Relaxed structures from a DFT study of an O vacancy holding one H in amorphous In-Ga oxide (In:Ga = 1:2)

They can include metastable forms and reference structures, such as a clean host or a free molecule. Learned potentials proposed many of the starting structures, and made any amorphous part.

A periodic cell (Ga48HIn24O107, charge +1), relaxed in r2SCAN:
180
Lattice="13.0972 0 0 0 13.0972 0 0 0 13.0972" pbc="T T T"
O 11.11 5.353 0.008
O 10.573 9.373 0.052
O 0.397 10.63 0.243
O 0.863 6.087 0.304
O 3.043 9.203 0.334
Ga 10.201 11.177 0.314
O 8.319 10.824 0.439
Ga 13 1.867 0.516
O 11.122 12.774 0.609
In 4.515 0.147 0.737
Ga 2.689 3.166 0.792
O 5.74 11.55 0.926
Ga 8.426 6.024 0.992
O 3.787 6.094 1.06
O 6.254 1.448 1.264
O 6.707 5.662 1.275
O 12.837 8.252 1.301
O 0.653 0.47 1.406
O 11.488 2.482 1.433
O 3.172 1.522 1.461
Ga 11.052 4.259 1.454
O 9.079 7.723 1.635
O 9.255 4.54 1.818
In 10.004 1.031 1.856
In 12.809 11.77 1.913
Ga 0.072 6.545 2.027
Ga 7.022 10.794 2.016
In 1.84 9.028 2.116
In 10.967 8.686 2.247
O 10.938 10.807 2.259
O 3.222 12.108 2.287
O 6.795 8.985 2.394
O 2.594 3.982 2.486
O 12.521 4.831 2.48
Ga 2.076 0.432 2.591
Ga 3.096 5.779 2.711
O 1.698 7.003 2.818
Ga 6.711 2.027 2.894
O 8.505 1.59 3.227
O 3.629 9.306 3.194
O 8.242 11.799 3.195
Ga 8.227 8.183 3.32
O 0.701 10.285 3.257
O 11.743 7.13 3.408
O 6.675 3.739 3.512
Ga 8.329 4.576 3.454
O 10.893 0.11 3.563
Ga 3.943 11.067 3.603
O 5.762 11.099 3.727
O 8.336 6.341 3.818
In 5.226 8.162 3.768
Ga 10.041 11.437 3.807
O 0.476 12.762 3.823
O 9.64 9.3 3.964
O 5.872 0.865 4.091
O 0.333 2.558 4.097
Ga 2.264 3.061 4.148
O 4.356 6.191 4.066
O 2.604 1.181 4.19
Ga 12.972 4.331 4.195
Ga 6.883 12.359 4.368
Ga 12.382 1.02 4.554
O 9.475 3.888 4.672
O 1.608 4.766 4.803
Ga 1.099 11.289 4.774
Ga 9.188 2.041 4.885
O 4.001 3.093 4.874
O 7.064 8.096 4.868
Ga 4.252 1.263 4.965
In 5.4 4.546 5.072
Ga 11.28 6.772 5.13
O 2.953 11.472 5.16
O 10.977 2.068 5.353
O 11.92 5.051 5.529
O 10.658 11.301 5.587
Ga 7.999 6.597 5.725
O 4.908 8.957 5.794
O 9.716 7.152 6.032
O 2.14 7.895 6.046
O 7.109 5.039 6.072
O 12.03 8.139 6.149
O 7.302 12.558 6.089
Ga 10.735 3.746 6.213
In 10.089 9.304 6.19
O 12.838 0.39 6.313
O 8.084 2.026 6.329
In 2.517 5.831 6.33
O 0.611 10.518 6.36
O 4.568 0.28 6.495
Ga 6.614 9.064 6.498
O 8.148 10.086 6.541
Ga 0.57 8.707 6.56
Ga 6.487 1.003 6.849
O 5.806 2.736 6.9
Ga 3.548 8.763 6.936
Ga 11.356 12.456 6.869
O 4.347 5.093 6.956
Ga 3.386 11.998 6.957
O 2.212 2.399 7.137
O 7.212 7.484 7.348
Ga 7.59 3.642 7.376
O 9.431 4.443 7.358
Ga 1.068 1.067 7.516
O 10.299 0.644 7.672
Ga 7.503 11.461 7.667
O 11.839 3.179 7.763
O 3.416 10.336 7.894
O 1.901 12.564 7.851
In 4.042 2.919 7.972
O 1.484 5.347 8.055
O 6.2 10.164 8.168
In 5.607 6.292 8.28
O 3.76 7.484 8.283
O 10.169 9.082 8.308
O 6.71 0.021 8.431
Ga 13.024 4.418 8.402
O 11.853 11.537 8.372
O 0.714 8.719 8.472
O 11.825 5.797 8.617
In 0.703 10.963 8.644
Ga 11.442 1.615 8.748
O 6.969 4.86 8.811
Ga 10.048 5.244 8.85
O 7.998 2.636 8.993
O 0.072 1.105 9.134
In 8.284 8.278 9.11
O 8.727 11.675 9.081
In 8.696 0.739 9.153
In 11.737 7.837 9.27
Ga 4.84 10.541 9.39
O 4.165 12.318 9.457
O 4.977 1.847 9.56
O 9.72 6.879 9.699
O 0.84 3.576 9.826
O 3.753 3.999 9.79
Ga 2.203 4.862 9.78
O 6.515 7.45 9.81
In 2.339 8.111 9.76
In 10.474 10.713 9.751
Ga 5.694 0.218 10.134
O 10.385 1.394 10.244
Ga 7.73 3.966 10.244
O 12.053 9.593 10.41
O 9.566 4.485 10.511
O 1.537 11.333 10.52
O 4.138 9.215 10.566
Ga 0.683 1.964 10.749
O 1.811 6.318 10.746
Ga 2.829 12.634 10.699
O 8.696 9.507 10.815
O 2.43 1.332 10.921
O 5.902 11.25 10.907
O 7.477 0.398 10.958
Ga 4.076 2.474 11.066
H 12.54 4.365 11.187
Ga 5.486 7.923 11.163
O 11.825 7.003 11.347
In 7.912 11.431 11.306
Ga 10.129 6.026 11.513
O 4.463 6.514 11.628
O 1.413 8.716 11.565
O 10.049 11.917 11.561
O 6.82 3.709 11.81
Ga 10.639 0.657 11.941
O 5.062 0.968 11.93
O 12.457 1.33 11.917
Ga 12.803 5.511 12.134
In 12.475 8.876 12.344
Ga 1.869 10.447 12.256
O 8.627 6.642 12.351
O 3.283 11.789 12.365
In 7.172 1.77 12.534
O 6.303 8.799 12.54
O 3.965 3.568 12.604
In 2.631 7.054 12.681
In 4.83 10.291 12.656
In 8.449 8.711 12.811
O 9.208 1.379 13.026
O 1.105 3.07 12.98
In 5.355 5.131 12.977

A periodic cell (Ga48HIn24O107, charge +1), relaxed in HSE06:
180
Lattice="13.0972 0 0 0 13.0972 0 0 0 13.0972" pbc="T T T"
O 10.569 9.382 0.066
O 0.368 10.646 0.189
O 0.851 6.119 0.302
O 3.03 9.182 0.331
Ga 10.197 11.182 0.308
O 8.318 10.828 0.437
Ga 13.007 1.869 0.521
O 11.112 12.773 0.611
In 4.532 0.149 0.751
Ga 2.698 3.166 0.808
O 5.73 11.537 0.927
Ga 8.42 6.038 0.999
O 3.764 6.062 1.028
O 6.711 5.628 1.235
O 6.269 1.442 1.264
O 12.832 8.269 1.304
O 0.647 0.467 1.417
O 11.49 2.486 1.433
O 3.175 1.513 1.451
Ga 11.054 4.261 1.46
O 9.075 7.735 1.64
O 9.268 4.571 1.831
In 10.018 1.037 1.856
In 12.831 11.755 1.883
Ga 0.073 6.565 2.032
Ga 7.019 10.8 2.023
In 1.88 9.006 2.123
In 10.965 8.7 2.245
O 10.965 10.817 2.273
O 3.24 12.124 2.286
O 6.798 8.996 2.412
O 2.618 3.984 2.504
O 12.509 4.855 2.492
Ga 2.081 0.434 2.589
Ga 3.116 5.781 2.695
O 1.711 7 2.812
Ga 6.722 2.029 2.893
O 8.519 1.612 3.215
O 3.66 9.306 3.189
O 0.759 10.31 3.206
O 8.245 11.8 3.204
Ga 8.233 8.195 3.327
O 11.755 7.16 3.409
O 6.673 3.738 3.511
Ga 8.321 4.583 3.451
O 10.875 0.13 3.579
Ga 3.953 11.07 3.587
O 5.766 11.119 3.72
O 8.276 6.345 3.806
In 5.246 8.169 3.785
Ga 10.052 11.446 3.808
O 0.47 12.761 3.826
O 4.399 6.199 4.014
O 9.647 9.308 3.957
O 5.883 0.873 4.09
O 0.336 2.563 4.102
O 2.622 1.196 4.176
Ga 2.273 3.069 4.155
Ga 12.976 4.332 4.196
Ga 6.888 12.366 4.374
Ga 12.377 1.026 4.555
O 9.459 3.904 4.676
Ga 1.109 11.286 4.75
O 1.606 4.76 4.824
Ga 9.189 2.057 4.879
O 4.009 3.102 4.886
O 7.077 8.119 4.88
Ga 4.265 1.276 4.965
In 5.391 4.568 5.055
Ga 11.292 6.788 5.124
O 2.959 11.47 5.136
O 10.974 2.095 5.352
O 11.91 5.059 5.513
O 10.655 11.294 5.591
Ga 7.992 6.602 5.719
O 4.918 8.929 5.81
O 9.711 7.167 5.988
O 7.088 5.049 6.072
O 2.135 7.868 6.083
O 7.292 12.553 6.098
Ga 10.722 3.768 6.21
O 12.03 8.142 6.16
In 10.08 9.304 6.191
O 12.819 0.402 6.317
O 8.068 2.034 6.309
O 0.625 10.506 6.328
In 2.493 5.808 6.364
O 4.57 0.272 6.48
Ga 6.622 9.067 6.513
Ga 0.569 8.705 6.572
O 8.152 10.089 6.558
Ga 6.492 0.999 6.859
O 5.799 2.722 6.926
O 4.345 5.123 6.94
Ga 3.553 8.747 6.945
Ga 3.389 11.988 6.926
Ga 11.354 12.446 6.871
O 2.232 2.374 7.16
Ga 7.578 3.642 7.367
O 9.418 4.463 7.354
O 7.222 7.485 7.353
Ga 1.07 1.054 7.502
O 10.292 0.625 7.679
Ga 7.507 11.464 7.677
O 11.807 3.197 7.782
O 1.901 12.55 7.814
O 3.439 10.339 7.87
In 4.049 2.887 7.997
O 1.463 5.324 8.072
O 6.205 10.17 8.171
In 5.617 6.297 8.264
O 3.771 7.492 8.303
O 10.157 9.075 8.311
O 6.72 0.022 8.441
Ga 12.997 4.418 8.434
O 11.864 11.517 8.365
O 0.728 8.745 8.479
O 11.812 5.806 8.638
In 0.716 10.968 8.623
Ga 11.428 1.614 8.733
O 6.937 4.84 8.81
Ga 10.035 5.243 8.853
O 8.014 2.635 8.977
O 0.059 1.1 9.109
In 8.284 8.276 9.123
O 8.732 11.68 9.089
In 8.693 0.739 9.17
In 11.704 7.835 9.292
Ga 4.842 10.543 9.387
O 4.163 12.309 9.474
O 4.972 1.827 9.583
O 9.707 6.876 9.701
In 10.475 10.715 9.743
O 0.82 3.559 9.836
O 3.72 3.955 9.796
Ga 2.188 4.841 9.789
O 6.511 7.455 9.798
In 2.34 8.112 9.759
Ga 5.694 0.201 10.151
O 10.392 1.382 10.241
Ga 7.718 3.95 10.232
O 12.014 9.569 10.421
O 9.544 4.494 10.507
O 1.536 11.326 10.498
O 4.144 9.219 10.563
Ga 0.67 1.928 10.722
O 1.847 6.318 10.736
Ga 2.831 12.615 10.711
O 8.688 9.511 10.818
O 2.413 1.31 10.931
O 5.912 11.255 10.905
O 7.477 0.395 10.97
Ga 4.064 2.446 11.082
H 12.586 4.387 11.171
Ga 5.489 7.927 11.155
In 7.917 11.429 11.299
O 11.804 7.004 11.363
Ga 10.118 6.019 11.518
O 4.478 6.522 11.64
O 1.407 8.707 11.554
O 10.05 11.916 11.558
O 6.823 3.68 11.798
Ga 10.638 0.657 11.944
O 5.053 0.944 11.943
O 12.461 1.335 11.921
Ga 12.79 5.521 12.149
Ga 1.856 10.432 12.239
In 12.467 8.878 12.349
O 8.642 6.664 12.366
O 3.273 11.752 12.36
In 7.182 1.764 12.541
O 6.304 8.811 12.526
O 3.973 3.548 12.612
In 4.829 10.29 12.65
In 2.63 7.047 12.668
In 8.45 8.723 12.812
O 9.213 1.377 13.032
O 1.103 3.091 13.038
In 5.345 5.121 12.962
O 11.103 5.318 13.088

A periodic cell (Ga48HIn24O107, charge +1), relaxed in r2SCAN:
180
Lattice="13.0972 0 0 0 13.0972 0 0 0 13.0972" pbc="T T T"
O 10.559 9.366 0.04
O 0.839 6.043 0.243
O 3.054 9.163 0.323
O 0.44 10.579 0.328
Ga 10.195 11.166 0.313
O 8.315 10.824 0.435
Ga 12.968 1.848 0.514
O 11.135 12.755 0.604
Ga 2.649 3.205 0.746
In 4.538 0.125 0.832
O 3.719 5.935 0.921
O 5.747 11.532 0.929
Ga 8.391 6.029 0.996
O 6.661 5.692 1.204
O 6.266 1.46 1.276
O 12.791 8.215 1.279
O 0.64 0.474 1.411
O 3.145 1.542 1.379
Ga 11.034 4.244 1.435
O 11.489 2.469 1.463
O 9.054 7.731 1.631
O 9.252 4.562 1.812
In 10.023 1.002 1.876
In 12.789 11.778 1.946
Ga 0.073 6.522 1.974
Ga 7.035 10.795 2.019
In 1.806 9.066 2.084
In 10.949 8.662 2.258
O 10.922 10.786 2.258
O 3.237 12.154 2.31
O 2.548 3.983 2.439
O 12.517 4.823 2.441
O 6.79 8.998 2.404
Ga 2.072 0.472 2.582
Ga 3.098 5.783 2.614
O 1.711 7.016 2.717
Ga 6.748 2.035 2.905
O 8.526 1.554 3.248
O 3.593 9.352 3.181
O 8.244 11.797 3.21
Ga 8.212 8.179 3.334
O 0.674 10.29 3.281
O 11.741 7.109 3.412
O 6.723 3.764 3.453
Ga 8.388 4.587 3.5
O 10.944 0.075 3.554
Ga 3.933 11.092 3.631
O 5.753 11.127 3.722
O 8.385 6.353 3.829
In 5.204 8.216 3.754
Ga 10.04 11.415 3.821
O 0.516 12.788 3.833
O 4.406 6.235 3.859
O 9.63 9.298 3.978
O 5.883 0.89 4.104
O 0.338 2.575 4.113
Ga 2.28 3.103 4.131
O 2.643 1.239 4.154
Ga 12.969 4.349 4.165
Ga 6.883 12.368 4.381
Ga 12.414 1.021 4.575
O 9.593 3.849 4.618
O 1.611 4.809 4.733
Ga 1.094 11.302 4.787
Ga 9.214 2.036 4.897
O 4.026 3.167 4.859
In 5.436 4.658 4.947
O 7.034 8.067 4.865
Ga 4.271 1.336 4.978
Ga 11.266 6.763 5.136
O 2.939 11.506 5.176
O 10.993 2.007 5.404
O 11.944 5.049 5.528
O 10.633 11.313 5.612
Ga 7.984 6.595 5.759
O 4.893 9.026 5.776
O 7.224 4.943 5.944
O 2.133 7.963 6.01
O 9.713 7.136 6.061
O 12.017 8.149 6.136
O 7.275 12.557 6.112
Ga 10.819 3.707 6.231
In 2.516 5.894 6.242
In 10.067 9.297 6.2
O 12.86 0.381 6.342
O 8.066 2.024 6.304
O 0.582 10.545 6.371
O 4.542 0.33 6.508
Ga 0.552 8.726 6.548
Ga 6.593 9.025 6.511
O 8.118 10.071 6.534
O 4.462 5.455 6.639
Ga 6.481 1.018 6.858
O 5.79 2.748 6.941
Ga 3.553 8.78 6.937
Ga 11.345 12.478 6.883
Ga 3.367 12.033 6.969
O 2.229 2.387 7.128
Ga 7.607 3.653 7.343
O 7.178 7.447 7.346
O 9.495 4.357 7.357
Ga 1.054 1.092 7.569
O 10.319 0.681 7.703
Ga 7.478 11.444 7.668
O 11.939 3.167 7.792
O 3.409 10.366 7.892
O 1.893 12.587 7.9
In 4.035 2.858 7.999
O 1.487 5.407 7.96
O 6.184 10.156 8.177
O 3.709 7.548 8.316
O 10.149 9.062 8.31
O 6.666 0.037 8.448
In 5.453 6.154 8.405
O 11.826 11.567 8.401
Ga 0.017 4.416 8.452
O 0.669 8.738 8.461
O 11.857 5.76 8.648
In 0.671 10.971 8.629
Ga 11.466 1.628 8.804
O 7.099 4.928 8.753
Ga 10.07 5.206 8.838
O 7.922 2.607 8.971
In 8.695 0.744 9.145
In 8.253 8.203 9.09
O 8.711 11.688 9.064
O 0.107 1.184 9.214
O 4.087 4.551 9.258
In 11.724 7.815 9.259
Ga 4.823 10.553 9.378
O 4.146 12.34 9.471
Ga 2.397 5.005 9.615
O 4.86 1.903 9.684
O 9.723 6.842 9.68
In 10.442 10.683 9.744
O 1.146 3.592 9.782
O 6.477 7.412 9.802
In 2.301 8.178 9.753
Ga 5.696 0.202 10.141
Ga 7.723 3.961 10.205
O 10.36 1.417 10.262
O 12.02 9.568 10.417
O 9.563 4.445 10.493
O 1.511 11.262 10.52
O 4.125 9.255 10.585
O 1.824 6.331 10.681
Ga 2.783 12.565 10.699
Ga 0.735 2.082 10.848
O 8.669 9.491 10.786
O 5.901 11.279 10.888
O 7.48 0.412 10.959
O 2.411 1.253 11.023
H 12.583 4.343 11.037
Ga 5.472 7.948 11.144
Ga 4.052 2.221 11.286
O 11.816 6.968 11.336
In 7.907 11.427 11.296
Ga 10.119 5.982 11.496
O 4.453 6.526 11.577
O 1.381 8.694 11.582
O 10.038 11.912 11.556
O 6.815 3.689 11.785
Ga 10.637 0.649 11.937
O 12.436 1.347 11.911
O 5.112 0.859 12.006
Ga 12.804 5.46 12.053
In 12.448 8.842 12.338
Ga 1.868 10.409 12.282
O 8.647 6.631 12.352
O 3.26 11.755 12.371
O 3.883 3.584 12.483
O 6.303 8.811 12.521
In 7.216 1.767 12.552
In 2.606 7.031 12.628
In 4.826 10.295 12.645
In 8.447 8.703 12.79
O 1.077 3.03 12.886
In 5.363 5.121 12.873
O 11.129 5.224 13.014
O 9.226 1.366 13.05

A periodic cell (Ga48HIn24O107, charge +1), relaxed in HSE06:
180
Lattice="13.0972 0 0 0 13.0972 0 0 0 13.0972" pbc="T T T"
O 10.551 9.372 0.061
O 0.819 6.064 0.237
O 0.372 10.613 0.23
O 3.025 9.137 0.325
Ga 10.192 11.171 0.31
O 8.314 10.828 0.436
Ga 12.975 1.842 0.517
O 11.123 12.756 0.612
Ga 2.658 3.201 0.759
In 4.57 0.128 0.874
O 3.679 5.886 0.876
O 5.734 11.512 0.933
Ga 8.382 6.041 1.004
O 6.662 5.655 1.166
O 6.289 1.452 1.286
O 12.798 8.237 1.283
O 0.641 0.471 1.424
O 3.151 1.532 1.375
Ga 11.036 4.247 1.439
O 11.495 2.475 1.46
O 9.049 7.739 1.636
O 9.262 4.588 1.822
In 10.039 1.011 1.882
In 12.819 11.758 1.899
Ga 0.068 6.54 1.974
Ga 7.031 10.8 2.032
In 1.861 9.024 2.109
In 10.947 8.68 2.251
O 10.956 10.8 2.277
O 3.258 12.172 2.318
O 6.795 9.008 2.425
O 2.566 3.979 2.452
O 12.507 4.843 2.451
Ga 2.079 0.475 2.59
Ga 3.116 5.778 2.585
O 1.719 6.998 2.716
Ga 6.762 2.041 2.913
O 8.543 1.579 3.242
O 3.634 9.349 3.182
O 0.747 10.321 3.218
O 8.249 11.801 3.22
Ga 8.221 8.188 3.342
O 11.747 7.135 3.399
O 6.722 3.766 3.453
Ga 8.383 4.59 3.497
O 10.921 0.103 3.583
Ga 3.947 11.093 3.623
O 5.762 11.157 3.713
O 4.459 6.239 3.772
O 8.319 6.353 3.814
In 5.229 8.214 3.774
Ga 10.054 11.429 3.823
O 0.512 12.792 3.837
O 9.639 9.305 3.968
O 5.895 0.905 4.114
O 2.671 1.261 4.145
O 0.343 2.577 4.117
Ga 2.291 3.113 4.14
Ga 12.974 4.348 4.165
Ga 6.893 12.38 4.39
Ga 12.41 1.028 4.581
O 9.576 3.867 4.628
O 1.61 4.802 4.754
Ga 1.105 11.301 4.761
Ga 9.221 2.052 4.897
O 4.031 3.191 4.889
In 5.43 4.693 4.922
O 7.05 8.088 4.878
Ga 4.288 1.362 4.993
Ga 11.279 6.78 5.12
O 2.945 11.504 5.156
O 10.996 2.042 5.41
O 11.936 5.06 5.509
O 10.63 11.307 5.617
Ga 7.979 6.596 5.756
O 4.907 9.018 5.787
O 7.199 4.952 5.952
O 9.71 7.15 6.008
O 2.126 7.949 6.035
O 12.016 8.158 6.129
O 7.266 12.554 6.124
Ga 10.808 3.735 6.234
In 10.057 9.295 6.2
O 8.056 2.034 6.289
In 2.501 5.882 6.265
O 0.59 10.538 6.336
O 12.838 0.392 6.351
O 4.539 0.327 6.506
Ga 6.605 9.028 6.524
O 8.124 10.08 6.548
O 4.485 5.625 6.552
Ga 0.549 8.727 6.554
Ga 6.496 1.015 6.872
Ga 3.563 8.762 6.938
Ga 3.369 12.021 6.942
Ga 11.337 12.47 6.888
O 5.779 2.726 6.974
O 2.245 2.353 7.165
Ga 7.597 3.655 7.337
O 9.483 4.386 7.355
O 7.204 7.454 7.351
Ga 1.05 1.073 7.57
O 10.314 0.666 7.717
Ga 7.482 11.446 7.681
O 11.904 3.192 7.823
O 3.434 10.367 7.869
O 1.89 12.567 7.87
In 4.04 2.77 8.045
O 1.461 5.392 7.957
O 6.193 10.159 8.184
O 3.705 7.562 8.339
O 10.137 9.053 8.311
In 5.453 6.154 8.373
O 11.829 11.547 8.395
O 6.675 0.036 8.464
Ga 13.094 4.419 8.487
O 0.668 8.76 8.462
In 0.675 10.973 8.601
O 11.846 5.77 8.677
Ga 11.456 1.629 8.8
O 7.067 4.907 8.755
Ga 10.062 5.203 8.848
O 7.944 2.605 8.959
In 8.248 8.198 9.104
O 8.716 11.693 9.077
In 8.695 0.742 9.167
O 0.098 1.191 9.205
O 4.069 4.551 9.155
In 11.693 7.813 9.279
Ga 4.821 10.55 9.372
O 4.145 12.33 9.489
Ga 2.398 4.997 9.589
O 4.861 1.881 9.736
O 9.708 6.839 9.684
In 2.291 8.186 9.747
In 10.439 10.68 9.737
O 1.142 3.591 9.793
O 6.459 7.417 9.778
Ga 5.701 0.172 10.166
Ga 7.71 3.944 10.197
O 10.363 1.404 10.267
O 11.978 9.542 10.428
O 9.541 4.454 10.494
O 1.51 11.238 10.486
O 4.129 9.259 10.585
O 1.862 6.331 10.658
Ga 2.777 12.533 10.705
Ga 0.733 2.067 10.844
O 8.66 9.491 10.791
O 5.912 11.282 10.885
O 7.482 0.407 10.977
O 2.399 1.223 11.026
H 12.602 4.354 11.029
Ga 5.469 7.947 11.133
Ga 4.04 2.162 11.334
In 7.913 11.421 11.296
O 11.792 6.968 11.352
Ga 10.101 5.981 11.501
O 4.467 6.525 11.586
O 1.37 8.676 11.57
O 10.039 11.908 11.558
O 6.817 3.659 11.778
Ga 10.636 0.647 11.945
O 12.437 1.351 11.916
O 5.109 0.815 12.038
Ga 12.78 5.468 12.063
In 12.435 8.849 12.344
Ga 1.845 10.386 12.264
O 8.653 6.652 12.368
O 3.239 11.706 12.36
O 3.897 3.55 12.494
O 6.296 8.82 12.507
In 7.23 1.761 12.563
In 2.597 7.017 12.604
In 4.819 10.294 12.637
In 8.441 8.714 12.797
O 1.088 3.018 12.904
In 5.354 5.106 12.857
O 11.116 5.199 13.002
O 9.232 1.366 13.062

A periodic cell (Ga48HIn24O107, net moment 1 μB), relaxed in r2SCAN:
180
Lattice="13.0972 0 0 0 13.0972 0 0 0 13.0972" pbc="T T T"
O 9.252 1.365 0.019
O 3.163 9.008 0.324
Ga 10.274 11.171 0.35
O 8.388 10.874 0.498
Ga 13.068 1.789 0.615
O 0.637 10.349 0.601
O 11.206 12.726 0.695
In 4.522 0.151 0.837
Ga 2.795 3.337 0.863
O 3.502 5.261 0.911
O 5.784 11.566 0.939
Ga 8.499 6.075 1.012
O 12.489 7.862 1.096
O 6.276 1.461 1.284
Ga 11.123 4.197 1.29
O 6.847 5.537 1.381
O 0.738 0.409 1.496
O 11.566 2.438 1.535
Ga 0.238 6.311 1.473
O 3.26 1.628 1.559
O 9.124 7.778 1.671
O 9.407 4.627 1.793
In 10.048 1 1.923
Ga 7.059 10.829 2.047
In 1.844 9.15 2.079
In 12.831 11.758 2.053
O 1.792 7.004 2.242
O 10.976 10.702 2.317
O 12.524 4.917 2.362
In 11.046 8.571 2.438
O 6.807 9.021 2.404
O 3.26 12.191 2.394
Ga 2.153 0.553 2.672
O 2.334 3.927 2.674
Ga 3.032 5.66 2.661
Ga 6.716 2.019 2.927
O 3.578 9.398 3.213
O 8.486 1.51 3.261
Ga 8.217 8.197 3.35
O 8.249 11.805 3.269
Ga 8.38 4.609 3.406
O 0.673 10.252 3.398
O 6.719 3.745 3.482
O 4.522 6.257 3.519
O 10.953 0.055 3.575
O 11.834 7.214 3.743
In 5.193 8.245 3.738
Ga 3.94 11.129 3.721
O 5.762 11.149 3.732
O 8.418 6.362 3.852
Ga 10.055 11.414 3.857
O 0.48 12.811 3.936
O 9.605 9.333 4.049
O 5.821 0.904 4.132
Ga 12.971 4.536 4.143
O 2.592 1.277 4.308
O 0.231 2.695 4.271
Ga 2.155 3.133 4.404
Ga 6.874 12.389 4.423
Ga 12.371 1.066 4.646
O 9.514 3.836 4.59
In 5.375 4.78 4.842
Ga 9.109 2.047 4.911
O 1.585 4.946 4.888
O 7.002 8.058 4.852
Ga 1.086 11.333 4.864
Ga 4.262 1.425 5.05
O 3.973 3.265 4.999
O 2.93 11.533 5.258
Ga 11.241 6.82 5.382
O 10.878 1.971 5.451
O 11.874 5.05 5.55
O 4.882 9.188 5.721
O 10.592 11.396 5.694
Ga 7.943 6.591 5.754
O 7.097 4.987 5.971
O 2.083 7.941 6.005
Ga 10.728 3.702 6.21
O 4.537 6.093 6.245
O 9.623 7.198 6.172
In 9.979 9.383 6.234
O 7.144 12.584 6.172
O 7.96 2.023 6.31
O 12.807 0.434 6.42
O 0.571 10.565 6.439
O 11.941 8.214 6.464
Ga 6.566 9.074 6.461
O 8.033 10.175 6.451
O 4.442 0.426 6.62
In 2.515 5.839 6.612
Ga 0.555 8.741 6.586
Ga 3.525 8.816 6.845
Ga 6.404 1.034 6.966
O 5.688 2.75 7.022
Ga 11.297 12.562 6.997
O 2.094 2.423 7.063
Ga 3.326 12.074 7.074
Ga 7.468 3.646 7.323
O 9.334 4.361 7.276
O 7.138 7.513 7.339
Ga 0.976 1.13 7.637
Ga 7.462 11.48 7.713
O 10.373 0.821 7.845
O 11.859 3.36 7.818
O 3.462 10.377 7.892
In 3.88 2.71 8.049
O 1.829 12.623 8.005
Ga 12.945 4.856 8.068
O 11.536 6.029 8.154
In 5.438 6.285 8.177
O 3.666 7.615 8.234
O 9.989 9.212 8.324
O 6.28 10.086 8.286
O 3.527 4.796 8.355
O 6.617 0.026 8.525
O 0.739 8.736 8.501
O 11.832 11.637 8.5
O 6.883 4.884 8.75
Ga 9.843 5.393 8.655
In 0.65 10.933 8.676
Ga 11.471 1.87 8.934
O 7.848 2.599 8.96
In 11.595 7.91 9.04
O 8.746 11.77 9.037
In 8.103 8.365 9.122
In 8.72 0.791 9.225
O 0.15 1.513 9.3
Ga 4.857 10.513 9.419
O 4.104 12.278 9.515
O 0.675 5.388 9.616
O 9.563 6.943 9.64
O 4.78 1.891 9.717
O 6.392 7.364 9.795
In 2.374 8.196 9.798
In 10.422 10.739 9.818
Ga 2.445 4.914 9.862
Ga 5.649 0.184 10.208
Ga 7.674 3.967 10.165
O 9.515 4.497 10.302
O 10.356 1.561 10.372
O 2.36 3.188 10.392
O 11.973 9.489 10.372
O 4.201 9.201 10.641
O 1.545 11.026 10.567
O 2.949 6.413 10.71
O 8.693 9.589 10.803
Ga 2.771 12.376 10.799
O 5.918 11.314 10.9
O 7.497 0.427 11
Ga 0.855 2.13 11.042
H 12.795 3.674 11.055
O 11.806 6.757 11.066
O 2.299 0.924 11.345
Ga 3.801 2.138 11.272
Ga 5.57 7.892 11.256
Ga 10.098 5.926 11.382
In 7.899 11.469 11.424
Ga 12.841 5.204 11.592
O 1.348 8.5 11.638
O 10.063 11.986 11.595
O 6.977 3.708 11.84
Ga 10.686 0.702 11.998
O 5.067 0.79 11.988
O 12.494 1.286 12.028
In 12.385 8.582 12.216
Ga 1.902 10.193 12.343
O 4.911 6.697 12.388
O 8.767 6.663 12.383
O 6.5 8.971 12.435
O 3.256 11.576 12.453
In 7.214 1.756 12.571
O 4.164 3.319 12.621
O 11.229 4.961 12.734
In 4.893 10.268 12.681
In 2.82 6.905 12.753
In 8.575 8.752 12.806
O 0.897 5.878 12.875
O 1.2 2.966 13.043
O 10.625 9.42 13.031
In 5.522 4.87 13.09
